Relaxed surfaces of AgCuPt2 (R-3m)

Miller indices refer to the conventional cell with roughly a = 2.8 Å, c = 26.6 Å. A slab's termination, or an adsorbate's site, needn't be the most stable one. Unless it was free, the lattice is the bulk crystal's, which may come from another functional.

A (0001) slab (2 Ag, 2 Cu and 4 Pt atoms), relaxed in r2SCAN+rVV10 with the first 3 atoms held:
8
Lattice="2.7491 0 0 -1.3745 2.3808 0 0 0 29.8834" pbc="T T F"
Ag 0 0 13.746
Pt 0 1.587 16.137
Cu 1.375 0.794 18.215
Pt 0 0 7.214
Cu 0 1.587 9.283
Pt 1.375 0.794 11.363
Pt 0 0 20.295
Ag 0 1.587 22.7

A (10-14) slab (7 Ag, 7 Cu and 14 Pt atoms), relaxed in r2SCAN+rVV10:
28
Lattice="2.7491 0 0 0 9.4844 0 0 0 27.966" pbc="T T F"
Ag 1.375 7.189 6.945
Pt 0 0.247 7.276
Cu 1.375 2.494 7.369
Pt 0 4.703 7.369
Ag 0 7.871 9.356
Pt 1.375 0.954 9.5
Cu 0 3.187 9.542
Pt 1.375 5.414 9.579
Pt 0 1.728 11.719
Ag 1.375 8.675 11.687
Cu 1.375 3.96 11.767
Pt 0 6.188 11.789
Ag 0 0 13.983
Pt 1.375 2.514 13.95
Cu 0 4.742 13.983
Pt 1.375 6.971 14.016
Pt 0 3.297 16.177
Cu 1.375 5.524 16.199
Pt 0 7.756 16.247
Ag 1.375 0.809 16.279
Pt 1.375 4.07 18.387
Cu 0 6.298 18.424
Pt 1.375 8.531 18.466
Ag 0 1.614 18.61
Pt 0 4.782 20.597
Cu 1.375 6.99 20.597
Pt 0 9.237 20.69
Ag 1.375 2.296 21.021

A (10-17) slab (14 Ag, 14 Cu and 28 Pt atoms), relaxed in r2SCAN+rVV10:
56
Lattice="2.7491 0 0 0 21.0464 0 0 0 28.5541" pbc="T T F"
Ag 0 20.759 7.027
Pt 1.375 18.526 7.915
Pt 0 8.106 7.953
Cu 1.375 5.99 8.311
Cu 0 16.423 8.307
Pt 0 3.838 8.709
Pt 1.375 14.282 8.725
Ag 1.375 1.36 8.858
Ag 0 11.782 8.868
Pt 1.375 9.463 9.803
Pt 0 19.956 9.799
Cu 0 7.24 10.344
Cu 1.375 17.737 10.347
Pt 1.375 5.011 10.734
Pt 0 15.513 10.735
Ag 0 2.46 11.128
Ag 1.375 12.96 11.136
Pt 1.375 0.087 11.803
Pt 0 10.601 11.815
Cu 1.375 8.43 12.276
Cu 0 18.957 12.273
Pt 0 6.236 12.732
Pt 1.375 16.759 12.739
Ag 1.375 3.748 13.235
Ag 0 14.27 13.24
Pt 0 1.308 13.819
Pt 1.375 11.836 13.826
Cu 0 9.66 14.277
Cu 1.375 20.184 14.277
Pt 1.375 7.485 14.728
Pt 0 18.013 14.735
Ag 0 5.05 15.315
Ag 1.375 15.573 15.319
Pt 1.375 2.562 15.815
Pt 0 13.084 15.822
Cu 0 0.364 16.281
Cu 1.375 10.891 16.278
Pt 0 8.72 16.739
Pt 1.375 19.234 16.752
Ag 1.375 6.361 17.418
Ag 0 16.861 17.426
Pt 0 3.808 17.819
Pt 1.375 14.31 17.82
Cu 1.375 1.584 18.207
Cu 0 12.081 18.21
Pt 1.375 9.858 18.751
Pt 0 20.411 18.755
Ag 0 7.538 19.686
Ag 1.375 17.961 19.696
Pt 1.375 5.039 19.829
Pt 0 15.482 19.845
Cu 0 2.898 20.247
Cu 1.375 13.331 20.243
Pt 1.375 0.795 20.639
Pt 0 11.215 20.601
Ag 0 19.608 21.527
